Relaxed structures from a DFT study of interstitial Zn at the Lomer edge dislocation in Si (Fd-3m)

They can include metastable forms and reference structures, such as a clean host or a free molecule. Learned potentials proposed many of the starting structures, and made any amorphous part.

The defect in the dipole's cell (Si560Zn, charge +2), relaxed in r2SCAN:
561
Lattice="19.118 -19.3038 -1.9265 19.1181 19.3038 1.9234 0 0 15.3992" pbc="T T T"
Si 19.198 -17.252 -0.001
Si 21.212 -15.867 -0.001
Si 17.387 -15.843 -0.002
Si 15.897 -11.68 -0.002
Si 19.629 -11.74 -0.002
Si 23.468 -11.734 -0.001
Si 12.125 -11.56 -0.001
Si 25.447 -10.372 -0.002
Si 10.196 -10.291 0
Si 14.052 -10.294 -0.001
Si 17.785 -10.316 -0.002
Si 21.551 -10.345 -0.002
Si 8.268 -6.47 0.001
Si 12.11 -6.47 0
Si 15.822 -6.305 -0.002
Si 19.53 -6.189 -0.002
Si 23.398 -6.166 -0.001
Si 27.343 -6.053 -0.007
Si 31.284 -6.054 -0.008
Si 10.191 -5.234 0.001
Si 6.486 -5.019 0.002
Si 13.896 -5.017 0
Si 17.58 -4.809 -0.001
Si 21.398 -4.802 -0.001
Si 25.292 -4.742 -0.003
Si 33.335 -4.744 -0.003
Si 29.314 -4.619 -0.021
Si 8.998 -1.24 0.001
Si 11.379 -1.24 0.001
Si 5.409 -0.762 0.001
Si 14.969 -0.761 -0.001
Si 1.54 -0.709 0.001
Si 18.844 -0.707 -0.001
Si 22.724 -0.667 -0.003
Si 35.904 -0.668 -0.004
Si 26.664 -0.539 -0.012
Si 31.967 -0.541 -0.013
Si 18.845 -18.593 1.925
Si 17.581 -14.488 1.924
Si 21.395 -14.497 1.924
Si 19.531 -13.107 1.923
Si 23.394 -13.136 1.924
Si 15.827 -12.994 1.922
Si 10.191 -9.011 1.924
Si 14.049 -9.009 1.923
Si 17.784 -8.98 1.922
Si 21.551 -8.953 1.923
Si 25.447 -8.939 1.924
Si 29.312 -8.932 1.923
Si 8.26 -7.745 1.926
Si 12.127 -7.744 1.925
Si 15.895 -7.618 1.924
Si 19.629 -7.557 1.923
Si 23.47 -7.569 1.923
Si 27.374 -7.491 1.923
Si 10.188 -3.99 1.925
Si 6.581 -3.718 1.927
Si 13.796 -3.717 1.924
Si 17.38 -3.453 1.923
Si 21.213 -3.431 1.923
Si 25.163 -3.344 1.923
Si 33.466 -3.347 1.924
Si 29.314 -3.21 1.923
Si 8.502 -2.473 1.926
Si 11.876 -2.472 1.926
Si 4.983 -2.094 1.926
Si 15.397 -2.091 1.925
Si 19.199 -2.048 1.925
Si 23.06 -2.015 1.924
Si 35.568 -2.017 1.923
Si 27.086 -1.899 1.923
Si 31.543 -1.9 1.923
Zn 29.318 -0.322 1.922
Si 7.937 1.897 1.926
Si 12.444 1.897 1.926
Si 3.937 2.022 1.926
Si 16.446 2.02 1.926
Si 20.309 2.05 1.925
Si 24.109 2.093 1.924
Si 34.521 2.097 1.922
Si 27.631 2.463 1.922
Si 31.002 2.465 1.922
Si 10.19 3.113 1.925
Si 6.041 3.345 1.925
Si 14.341 3.342 1.926
Si 18.294 3.433 1.927
Si 22.126 3.458 1.926
Si 25.713 3.717 1.924
Si 32.921 3.719 1.921
Si 29.316 3.983 1.922
Si 8.256 7.482 1.925
Si 12.13 7.481 1.925
Si 16.037 7.566 1.926
Si 19.876 7.56 1.926
Si 23.609 7.621 1.925
Si 27.38 7.742 1.923
Si 10.193 8.924 1.925
Si 14.057 8.93 1.925
Si 17.954 8.955 1.926
Si 21.721 8.984 1.926
Si 25.458 9.008 1.925
Si 23.678 12.996 1.926
Si 16.11 13.135 1.926
Si 19.974 13.11 1.926
Si 18.108 14.499 1.926
Si 21.923 14.491 1.926
Si 19.2 -17.251 3.85
Si 21.213 -15.867 3.849
Si 17.39 -15.842 3.85
Si 15.897 -11.68 3.847
Si 19.629 -11.739 3.848
Si 23.468 -11.734 3.849
Si 12.126 -11.558 3.847
Si 25.447 -10.372 3.849
Si 10.196 -10.29 3.849
Si 14.053 -10.293 3.848
Si 17.785 -10.317 3.847
Si 21.551 -10.345 3.848
Si 12.11 -6.47 3.849
Si 15.821 -6.305 3.848
Si 19.53 -6.188 3.847
Si 23.398 -6.166 3.848
Si 13.896 -5.017 3.849
Si 17.58 -4.809 3.848
Si 21.398 -4.802 3.848
Si 25.292 -4.742 3.849
Si 14.969 -0.761 3.849
Si 18.844 -0.707 3.849
Si 22.724 -0.667 3.85
Si 35.903 -0.668 3.849
Si 25.61 5.019 3.849
Si 33.019 5.022 3.846
Si 29.315 5.226 3.85
Si 23.684 6.307 3.849
Si 27.398 6.468 3.848
Si 31.233 6.469 3.847
Si 25.452 10.294 3.848
Si 12.133 11.812 3.85
Si 20.305 17.253 3.85
Si 8.268 -6.47 3.85
Si 27.343 -6.053 3.854
Si 31.284 -6.054 3.854
Si 10.191 -5.234 3.85
Si 6.486 -5.019 3.851
Si 33.335 -4.743 3.85
Si 29.314 -4.619 3.868
Si 8.998 -1.24 3.851
Si 11.379 -1.24 3.851
Si 5.409 -0.763 3.851
Si 1.54 -0.709 3.851
Si 26.664 -0.539 3.857
Si 31.967 -0.541 3.858
Si 7.541 0.549 3.851
Si 12.838 0.549 3.851
Si 3.6 0.67 3.851
Si 16.784 0.669 3.851
Si 20.665 0.71 3.851
Si 24.535 0.769 3.855
Si 34.098 0.77 3.851
Si 28.127 1.259 3.873
Si 30.511 1.262 3.877
Si 10.192 4.572 3.85
Si 6.168 4.741 3.85
Si 14.216 4.739 3.851
Si 18.11 4.803 3.851
Si 21.925 4.812 3.851
Si 8.23 6.035 3.85
Si 12.154 6.034 3.85
Si 16.109 6.165 3.851
Si 19.976 6.193 3.852
Si 17.954 10.346 3.851
Si 21.72 10.321 3.851
Si 14.059 10.363 3.85
Si 16.035 11.732 3.85
Si 19.875 11.743 3.851
Si 23.609 11.683 3.85
Si 22.118 15.847 3.85
Si 18.291 15.87 3.85
Si 18.845 -18.594 5.774
Si 17.584 -14.486 5.774
Si 21.396 -14.497 5.774
Si 19.533 -13.106 5.774
Si 23.395 -13.136 5.774
Si 15.835 -12.985 5.777
Si 10.191 -9.01 5.773
Si 14.049 -9.008 5.772
Si 17.785 -8.978 5.771
Si 21.552 -8.953 5.773
Si 25.446 -8.94 5.776
Si 29.312 -8.932 5.774
Si 8.26 -7.744 5.775
Si 12.127 -7.743 5.775
Si 15.896 -7.618 5.773
Si 19.63 -7.556 5.772
Si 23.471 -7.568 5.773
Si 27.372 -7.493 5.778
Si 10.188 -3.99 5.775
Si 6.581 -3.718 5.777
Si 13.796 -3.717 5.774
Si 17.38 -3.453 5.772
Si 21.213 -3.432 5.773
Si 25.165 -3.341 5.772
Si 33.463 -3.344 5.773
Si 29.316 -3.121 5.768
Si 8.502 -2.473 5.776
Si 11.876 -2.472 5.776
Si 4.983 -2.094 5.776
Si 15.397 -2.091 5.775
Si 19.199 -2.048 5.775
Si 23.062 -2.02 5.774
Si 35.566 -2.021 5.773
Si 27.062 -1.896 5.775
Si 31.568 -1.898 5.775
Si 7.937 1.897 5.776
Si 12.443 1.897 5.776
Si 3.938 2.022 5.776
Si 16.446 2.021 5.776
Si 20.307 2.051 5.775
Si 24.106 2.098 5.777
Si 34.524 2.101 5.775
Si 27.612 2.485 5.805
Si 31.023 2.488 5.806
Si 10.19 3.112 5.775
Si 6.042 3.344 5.775
Si 14.341 3.342 5.776
Si 18.293 3.434 5.777
Si 22.123 3.46 5.778
Si 25.698 3.734 5.784
Si 32.937 3.736 5.781
Si 29.317 3.986 5.778
Si 8.256 7.482 5.775
Si 12.13 7.481 5.775
Si 16.037 7.567 5.776
Si 19.876 7.561 5.776
Si 23.609 7.621 5.774
Si 27.379 7.745 5.771
Si 10.193 8.923 5.776
Si 14.057 8.93 5.776
Si 17.953 8.955 5.776
Si 21.721 8.984 5.775
Si 25.456 9.01 5.774
Si 23.678 12.996 5.775
Si 16.109 13.135 5.775
Si 19.973 13.111 5.775
Si 18.108 14.499 5.775
Si 21.923 14.491 5.775
Si 19.199 -17.252 7.699
Si 21.213 -15.867 7.698
Si 17.388 -15.843 7.698
Si 15.904 -11.671 7.698
Si 19.631 -11.738 7.698
Si 23.468 -11.734 7.699
Si 12.127 -11.554 7.698
Si 25.447 -10.372 7.7
Si 10.196 -10.288 7.7
Si 14.055 -10.29 7.699
Si 17.791 -10.311 7.698
Si 21.553 -10.344 7.698
Si 8.268 -6.47 7.7
Si 12.11 -6.47 7.699
Si 15.821 -6.305 7.698
Si 19.53 -6.189 7.698
Si 23.398 -6.165 7.698
Si 27.352 -6.038 7.698
Si 31.276 -6.04 7.698
Si 10.191 -5.234 7.7
Si 6.486 -5.019 7.702
Si 13.896 -5.017 7.699
Si 17.58 -4.809 7.698
Si 21.398 -4.802 7.698
Si 25.292 -4.74 7.697
Si 33.335 -4.742 7.698
Si 29.314 -4.577 7.697
Si 8.998 -1.241 7.7
Si 11.379 -1.241 7.701
Si 5.409 -0.763 7.701
Si 14.969 -0.761 7.699
Si 1.54 -0.709 7.701
Si 18.844 -0.707 7.699
Si 22.725 -0.667 7.698
Si 35.902 -0.668 7.698
Si 26.669 -0.547 7.698
Si 31.962 -0.548 7.699
Si 7.541 0.549 7.7
Si 12.838 0.548 7.7
Si 3.6 0.67 7.701
Si 16.784 0.669 7.701
Si 20.665 0.709 7.7
Si 24.54 0.765 7.699
Si 34.094 0.766 7.697
Si 28.128 1.242 7.708
Si 30.506 1.241 7.708
Si 10.192 4.572 7.7
Si 6.169 4.741 7.7
Si 14.216 4.739 7.701
Si 18.108 4.804 7.701
Si 21.923 4.814 7.702
Si 25.601 5.031 7.705
Si 33.028 5.033 7.703
Si 29.314 5.241 7.695
Si 8.23 6.035 7.7
Si 12.154 6.034 7.701
Si 16.109 6.165 7.701
Si 19.974 6.194 7.702
Si 23.676 6.316 7.704
Si 27.394 6.475 7.699
Si 31.238 6.475 7.698
Si 17.953 10.347 7.7
Si 21.719 10.323 7.699
Si 25.452 10.295 7.698
Si 14.06 10.362 7.703
Si 16.035 11.732 7.7
Si 19.874 11.744 7.699
Si 23.609 11.684 7.7
Si 12.135 11.81 7.705
Si 22.117 15.846 7.7
Si 18.291 15.868 7.7
Si 20.305 17.253 7.699
Si 18.845 -18.593 9.624
Si 17.584 -14.486 9.621
Si 21.396 -14.498 9.623
Si 19.533 -13.106 9.622
Si 23.394 -13.137 9.623
Si 15.835 -12.986 9.619
Si 10.191 -9.01 9.625
Si 14.049 -9.008 9.624
Si 17.785 -8.978 9.624
Si 21.552 -8.953 9.623
Si 25.449 -8.935 9.623
Si 29.312 -8.929 9.623
Si 8.26 -7.744 9.626
Si 12.127 -7.743 9.625
Si 15.896 -7.617 9.624
Si 19.63 -7.556 9.624
Si 23.471 -7.567 9.623
Si 27.376 -7.485 9.623
Si 10.188 -3.99 9.625
Si 6.581 -3.719 9.627
Si 13.796 -3.717 9.624
Si 17.38 -3.454 9.623
Si 21.214 -3.432 9.623
Si 25.166 -3.343 9.622
Si 33.462 -3.346 9.623
Si 29.316 -3.116 9.622
Si 8.502 -2.473 9.625
Si 11.876 -2.473 9.626
Si 4.983 -2.094 9.626
Si 15.397 -2.091 9.625
Si 19.2 -2.048 9.625
Si 23.063 -2.019 9.623
Si 35.565 -2.02 9.623
Si 27.063 -1.898 9.622
Si 31.567 -1.898 9.622
Si 7.937 1.897 9.625
Si 12.444 1.897 9.625
Si 3.938 2.022 9.625
Si 16.446 2.02 9.625
Si 20.308 2.05 9.624
Si 24.108 2.094 9.623
Si 34.523 2.097 9.622
Si 27.63 2.479 9.622
Si 31.004 2.48 9.622
Si 10.19 3.112 9.625
Si 6.042 3.344 9.625
Si 14.341 3.342 9.626
Si 18.294 3.433 9.626
Si 22.126 3.458 9.626
Si 25.708 3.722 9.624
Si 32.927 3.723 9.621
Si 29.317 3.997 9.621
Si 8.257 7.482 9.626
Si 12.13 7.481 9.626
Si 16.037 7.566 9.627
Si 19.874 7.563 9.626
Si 23.602 7.631 9.625
Si 27.378 7.749 9.623
Si 10.193 8.924 9.626
Si 14.058 8.929 9.627
Si 17.952 8.956 9.626
Si 21.715 8.99 9.626
Si 25.455 9.013 9.624
Si 23.678 12.996 9.625
Si 16.11 13.135 9.625
Si 19.974 13.11 9.625
Si 18.108 14.498 9.625
Si 21.923 14.491 9.625
Si 19.2 -17.251 11.548
Si 21.213 -15.867 11.548
Si 17.39 -15.842 11.546
Si 15.897 -11.68 11.548
Si 19.63 -11.739 11.548
Si 23.467 -11.735 11.547
Si 12.127 -11.558 11.549
Si 25.447 -10.372 11.546
Si 10.196 -10.29 11.55
Si 14.053 -10.292 11.549
Si 17.785 -10.317 11.548
Si 21.552 -10.345 11.548
Si 12.11 -6.47 11.55
Si 15.822 -6.305 11.548
Si 19.53 -6.188 11.548
Si 23.398 -6.165 11.548
Si 27.352 -6.038 11.548
Si 31.276 -6.04 11.548
Si 13.896 -5.017 11.55
Si 17.58 -4.808 11.549
Si 21.399 -4.802 11.548
Si 25.292 -4.74 11.548
Si 33.335 -4.742 11.549
Si 29.314 -4.577 11.548
Si 14.969 -0.761 11.549
Si 18.844 -0.707 11.549
Si 22.725 -0.667 11.548
Si 35.902 -0.668 11.547
Si 26.669 -0.547 11.546
Si 31.962 -0.548 11.545
Si 20.665 0.709 11.55
Si 24.539 0.765 11.549
Si 34.094 0.766 11.547
Si 28.128 1.242 11.535
Si 30.506 1.241 11.536
Si 10.192 4.572 11.55
Si 6.169 4.741 11.55
Si 21.923 4.814 11.549
Si 25.601 5.031 11.541
Si 33.028 5.033 11.539
Si 29.314 5.241 11.547
Si 8.23 6.035 11.55
Si 23.676 6.316 11.546
Si 27.394 6.475 11.547
Si 31.238 6.475 11.546
Si 25.452 10.295 11.55
Si 12.131 11.818 11.55
Si 20.304 17.253 11.549
Si 8.268 -6.47 11.551
Si 10.191 -5.234 11.551
Si 6.486 -5.019 11.552
Si 8.998 -1.241 11.55
Si 11.379 -1.24 11.551
Si 5.409 -0.763 11.551
Si 1.54 -0.709 11.551
Si 7.541 0.549 11.55
Si 12.838 0.548 11.55
Si 3.6 0.67 11.55
Si 16.784 0.669 11.551
Si 14.216 4.739 11.551
Si 18.109 4.803 11.55
Si 12.154 6.034 11.55
Si 16.11 6.163 11.551
Si 19.975 6.194 11.55
Si 17.953 10.347 11.551
Si 21.718 10.323 11.553
Si 14.057 10.366 11.55
Si 16.035 11.733 11.55
Si 19.874 11.744 11.552
Si 23.608 11.684 11.551
Si 22.117 15.846 11.55
Si 18.29 15.869 11.55
Si 27.611 2.486 13.439
Si 31.023 2.488 13.438
Si 18.845 -18.592 13.473
Si 17.582 -14.488 13.472
Si 21.395 -14.497 13.473
Si 19.531 -13.107 13.473
Si 23.394 -13.136 13.473
Si 15.828 -12.993 13.474
Si 10.191 -9.011 13.474
Si 14.049 -9.009 13.474
Si 17.784 -8.98 13.472
Si 21.552 -8.953 13.473
Si 25.446 -8.94 13.47
Si 29.313 -8.931 13.472
Si 8.26 -7.745 13.476
Si 12.127 -7.744 13.475
Si 15.896 -7.618 13.474
Si 19.63 -7.557 13.473
Si 23.47 -7.569 13.473
Si 27.372 -7.493 13.468
Si 10.188 -3.99 13.475
Si 6.581 -3.718 13.476
Si 13.796 -3.717 13.474
Si 17.38 -3.453 13.473
Si 21.214 -3.432 13.473
Si 25.165 -3.342 13.473
Si 33.463 -3.344 13.473
Si 29.316 -3.121 13.477
Si 8.502 -2.473 13.475
Si 11.876 -2.472 13.476
Si 4.983 -2.094 13.476
Si 15.397 -2.091 13.475
Si 19.2 -2.048 13.475
Si 23.062 -2.019 13.473
Si 35.566 -2.021 13.472
Si 27.062 -1.896 13.47
Si 31.568 -1.897 13.469
Si 7.937 1.897 13.475
Si 12.444 1.897 13.475
Si 3.938 2.022 13.475
Si 16.446 2.021 13.475
Si 20.307 2.05 13.474
Si 24.105 2.098 13.47
Si 34.524 2.101 13.468
Si 10.19 3.112 13.475
Si 6.042 3.344 13.475
Si 14.341 3.342 13.476
Si 18.294 3.433 13.476
Si 22.123 3.46 13.474
Si 25.698 3.734 13.464
Si 32.937 3.736 13.461
Si 29.317 3.985 13.465
Si 8.257 7.482 13.474
Si 12.13 7.481 13.474
Si 16.037 7.566 13.474
Si 19.876 7.56 13.476
Si 23.609 7.621 13.475
Si 27.379 7.745 13.474
Si 10.193 8.924 13.474
Si 14.058 8.929 13.473
Si 17.954 8.955 13.476
Si 21.721 8.984 13.477
Si 25.456 9.01 13.475
Si 23.678 12.996 13.476
Si 16.11 13.135 13.475
Si 19.973 13.111 13.476
Si 18.108 14.499 13.475
Si 21.923 14.491 13.475
Si 7.541 0.549 15.4
Si 12.838 0.549 15.4
Si 3.6 0.67 15.4
Si 16.784 0.669 15.401
Si 20.665 0.71 15.4
Si 24.535 0.769 15.394
Si 34.099 0.77 15.392
Si 28.126 1.259 15.37
Si 30.511 1.262 15.367
Si 10.192 4.572 15.4
Si 6.168 4.741 15.399
Si 14.216 4.739 15.4
Si 18.11 4.803 15.4
Si 21.925 4.812 15.4
Si 25.61 5.019 15.398
Si 33.019 5.022 15.396
Si 29.315 5.226 15.393
Si 8.23 6.035 15.399
Si 12.154 6.034 15.4
Si 16.109 6.165 15.4
Si 19.976 6.193 15.401
Si 23.684 6.307 15.401
Si 27.398 6.468 15.398
Si 31.234 6.469 15.396
Si 17.954 10.346 15.4
Si 21.72 10.321 15.401
Si 25.452 10.294 15.399
Si 14.061 10.361 15.397
Si 16.036 11.732 15.4
Si 19.875 11.743 15.401
Si 23.609 11.683 15.401
Si 12.136 11.81 15.394
Si 22.117 15.847 15.4
Si 18.29 15.869 15.4
Si 20.304 17.253 15.399
